Relaxed surfaces of Sn23Hg4 (I-43m)

Miller indices refer to the conventional cell with roughly a = 12.1 Å. A slab's termination, or an adsorbate's site, needn't be the most stable one. Unless it was free, the lattice is the bulk crystal's, which may come from another functional.

A (310) slab (12 Hg and 69 Sn atoms), relaxed in r2SCAN+rVV10 with the first 30 atoms held:
81
Lattice="12.0523 0 0 -6.0262 19.0564 0 0 0 26.8098" pbc="T T F"
Sn 1.74 16.532 11.337
Sn 1.018 8.013 11.404
Sn 5.009 10.857 11.59
Sn 5.009 1.49 11.914
Sn -1.018 9.943 12.047
Sn 6.026 15.245 11.981
Sn 11.035 0.577 12.371
Sn 7.044 3.421 12.558
Sn 1.74 13.958 12.624
Sn 6.026 8.575 12.933
Sn 0 18.104 12.933
Hg 9.822 6.212 12.971
Sn 4.399 13.187 13.01
Sn -1.74 15.889 13.268
Hg -3.796 12.424 13.391
Sn 1.018 3.878 13.471
Sn 1.627 6.593 13.733
Sn 3.013 1.906 13.886
Sn 9.039 1.906 13.886
Sn -4.399 16.274 14.039
Sn -5.009 18.99 14.301
Hg 2.23 10.444 14.381
Sn 4.286 6.979 14.505
Sn 6.026 4.764 14.839
Sn -1.627 9.681 14.763
Sn 0 14.292 14.839
Hg 3.796 16.656 14.802
Sn 7.766 8.91 15.148
Sn 7.044 0.39 15.215
Sn -1.018 3.234 15.402
Sn 1.63 5.102 7.12
Sn 6.167 3.608 7.78
Sn -2.417 18.21 8.139
Sn 4.219 5.698 8.203
Sn 4.986 8.42 8.356
Sn 1.371 11.551 8.462
Sn -0.672 9.423 8.648
Sn 0.105 6.683 8.986
Sn 4.415 1.721 9.168
Sn 2.021 3.249 9.221
Hg -4.947 17.763 9.391
Hg 3.669 13.662 9.54
Sn -4.564 14.453 9.591
Sn -0.7 16.682 9.848
Sn 2.957 9.628 10.003
Hg 8.146 1.047 10.126
Sn 7.478 4.752 10.085
Sn 8.942 9.403 10.125
Sn 10.273 5.154 10.434
Sn 6.798 7.502 10.413
Sn 7.459 11.784 10.493
Sn 4.501 17.357 10.702
Sn -1.959 14.342 10.811
Sn 0.087 12.35 10.937
Sn -0.128 2.943 11.04
Hg 3.601 5.259 11.129
Sn 8.652 6.025 15.482
Sn 5.099 13.062 15.767
Sn -0.069 7.454 15.923
Sn -1.33 12.131 16.094
Sn 4.857 2.339 16.213
Sn 7.309 14.825 16.431
Sn 11.484 0.657 16.503
Hg -1.784 17.547 16.469
Hg 2.492 4.536 16.732
Sn 3.943 8.746 16.85
Sn 6.153 10.602 16.873
Sn 2.291 17.551 16.968
Sn 6.349 6.886 17.092
Sn 1.171 11.054 17.133
Sn -1.453 5.314 17.463
Sn 0.589 15.28 17.515
Hg 8.265 2.617 17.621
Sn 2.788 13.347 17.56
Sn 1.438 8.425 18.2
Hg -2.402 9.295 18.234
Sn -2.818 13.489 18.175
Sn 5.473 16.009 18.247
Sn 4.283 18.583 18.836
Sn 5.172 13.263 19.13
Sn 7.462 11.357 19.371

A (111) slab (12 Hg and 69 Sn atoms), relaxed in r2SCAN+rVV10 with the first 30 atoms held:
81
Lattice="17.0446 0 0 8.5223 14.761 0 0 0 25.378" pbc="T T F"
Sn 8.522 4.92 10.619
Hg 0 0 11.003
Sn 17.045 9.841 11.28
Sn 8.522 2.263 11.559
Sn 6.221 6.249 11.559
Sn 10.824 6.249 11.559
Sn 4.261 0 12.359
Sn 12.783 0 12.359
Sn 2.131 3.69 12.359
Sn 14.914 3.69 12.359
Sn 6.392 11.071 12.359
Sn 10.653 11.071 12.359
Sn 17.045 5.51 12.799
Hg 13.89 8.02 12.811
Hg 20.199 8.02 12.811
Sn 13.294 12.006 12.799
Sn 20.795 12.006 12.799
Hg 17.045 13.483 12.811
Sn 6.211 1.924 13.094
Sn 10.834 1.924 13.094
Sn 4.772 4.417 13.094
Sn 12.273 4.417 13.094
Sn 7.083 8.42 13.094
Sn 9.961 8.42 13.094
Sn 2.311 1.334 13.928
Sn 14.733 1.334 13.928
Sn 8.522 12.092 13.928
Sn 17.045 9.841 14.098
Hg 8.522 4.92 14.482
Sn 0 0 14.759
Sn 2.504 1.446 7.653
Sn 14.541 1.446 7.653
Sn 8.522 11.87 7.653
Sn 0 0 8.1
Sn 8.522 0.915 9.004
Sn 5.053 6.923 9.004
Sn 11.991 6.923 9.004
Sn 15.594 3.282 9.578
Sn 18.495 3.282 9.578
Sn 10.639 11.864 9.578
Sn 23.45 11.864 9.578
Sn 12.09 14.377 9.578
Sn 22 14.377 9.578
Hg 5.238 3.024 9.726
Hg 11.806 3.024 9.726
Sn 14.606 5.93 9.724
Sn 19.483 5.93 9.724
Hg 8.522 8.712 9.726
Sn 12.438 9.684 9.724
Sn 21.651 9.684 9.724
Sn 14.877 13.908 9.724
Sn 19.212 13.908 9.724
Sn 17.045 7.177 10.452
Sn 14.738 11.173 10.452
Sn 19.351 11.173 10.452
Sn 17.045 7.186 15.07
Sn 14.745 11.168 15.07
Sn 19.344 11.168 15.07
Hg 17.045 3.447 15.724
Hg 11.507 13.038 15.724
Hg 22.582 13.038 15.724
Sn 6.174 1.369 15.925
Sn 10.871 1.369 15.925
Sn 4.272 4.662 15.925
Sn 12.772 4.662 15.925
Sn 6.621 8.73 15.925
Sn 10.424 8.73 15.925
Sn 14.538 6.818 16.285
Sn 19.551 6.818 16.285
Sn 13.174 9.181 16.285
Sn 20.915 9.181 16.285
Sn 15.68 13.522 16.285
Sn 18.409 13.522 16.285
Sn 3.423 1.976 16.613
Sn 13.621 1.976 16.613
Sn 8.522 10.808 16.613
Sn 8.522 2.779 16.71
Sn 6.668 5.991 16.71
Sn 10.376 5.991 16.71
Hg 17.045 9.841 17.671
Sn 8.522 4.92 18.606

A (110) slab (16 Hg and 92 Sn atoms), relaxed in r2SCAN+rVV10 with the first 58 atoms held:
108
Lattice="10.4376 0 0 -3.4792 19.6814 0 0 0 31.3246" pbc="T T F"
Sn 5.219 0 11.401
Sn 1.74 4.92 11.401
Sn -1.74 9.841 11.401
Sn 5.219 14.761 11.401
Sn 5.659 2.755 11.912
Sn 9.433 5.424 11.912
Sn -1.3 12.596 11.912
Sn 2.475 15.265 11.912
Hg 5.671 6.741 12.508
Hg -1.288 16.582 12.508
Sn 3.309 3.586 13.351
Sn 7.898 3.592 13.361
Sn -1.004 7.917 13.351
Sn 0.94 13.432 13.361
Sn 6.788 13.427 13.351
Sn 2.475 17.757 13.351
Sn 1.74 1.23 13.532
Sn 1.74 8.611 13.532
Sn 5.219 11.071 13.532
Sn 5.219 18.451 13.532
Sn 9.433 1.42 14.223
Sn 2.475 11.261 14.223
Hg 5.671 1.278 15.662
Hg 0.384 4.92 15.662
Sn 4.14 4.92 15.662
Sn 6.958 4.92 15.662
Sn 3.309 7.589 15.662
Sn 7.898 7.578 15.662
Sn 5.659 9.251 15.662
Hg -1.288 11.119 15.662
Sn 0 14.761 15.662
Hg 3.863 14.761 15.662
Sn 7.619 14.761 15.662
Sn 0.94 17.419 15.662
Sn 6.788 17.43 15.662
Sn -1.3 19.092 15.662
Sn 9.433 1.42 17.101
Sn 2.475 11.261 17.101
Sn 1.74 1.23 17.793
Sn 1.74 8.611 17.793
Sn 5.219 11.071 17.793
Sn 5.219 18.451 17.793
Sn 3.309 3.586 17.974
Sn 7.898 3.592 17.964
Sn -1.004 7.917 17.974
Sn 0.94 13.432 17.964
Sn 6.788 13.427 17.974
Sn 2.475 17.757 17.974
Hg 5.671 6.741 18.816
Hg -1.288 16.582 18.816
Sn 5.659 2.755 19.413
Sn 9.433 5.424 19.413
Sn -1.3 12.596 19.413
Sn 2.475 15.265 19.413
Sn 5.219 0 19.923
Sn 1.74 4.92 19.923
Sn -1.74 9.841 19.923
Sn 5.219 14.761 19.923
Sn 1.161 2.741 6.805
Sn 3.967 19.562 6.778
Hg 3.867 0.08 7.634
Sn 10.127 0.443 7.705
Hg 5.507 15.934 7.731
Sn 7.169 2.365 8.127
Sn 9.461 4.084 8.121
Sn -1.098 16.034 8.101
Sn 4.322 8.654 9.154
Sn 0.017 9.011 9.211
Sn 5.454 12.827 9.154
Sn 5.065 3.78 9.317
Sn 8.854 6.573 9.318
Sn 2.323 2.931 9.438
Sn -2.47 18.21 9.39
Sn 3.379 18.421 9.375
Sn 6.013 6.452 9.608
Sn -2.408 13.976 9.677
Sn 1.27 16.527 9.678
Hg 2.319 11.381 10.49
Hg 9.266 1.569 10.562
Sn 2.165 7.742 10.82
Sn 5.904 10.396 10.833
Sn 2.444 0.42 10.908
Sn 5.696 17.526 10.912
Sn 2.444 0.42 20.417
Sn 5.696 17.526 20.412
Sn 2.165 7.742 20.505
Sn 5.904 10.396 20.491
Hg 9.266 1.569 20.762
Hg 2.319 11.381 20.835
Sn -2.408 13.976 21.648
Sn 1.27 16.527 21.646
Sn 6.013 6.452 21.717
Sn 2.323 2.931 21.887
Sn -2.47 18.21 21.934
Sn 3.379 18.421 21.95
Sn 5.065 3.78 22.007
Sn 8.854 6.573 22.007
Sn 0.017 9.011 22.113
Sn 4.322 8.654 22.17
Sn 5.454 12.827 22.171
Sn 7.169 2.365 23.197
Sn 9.461 4.084 23.204
Sn -1.098 16.034 23.224
Sn 10.127 0.443 23.62
Hg 5.507 15.934 23.594
Hg 3.867 0.08 23.69
Sn 1.161 2.741 24.519
Sn 3.967 19.562 24.547
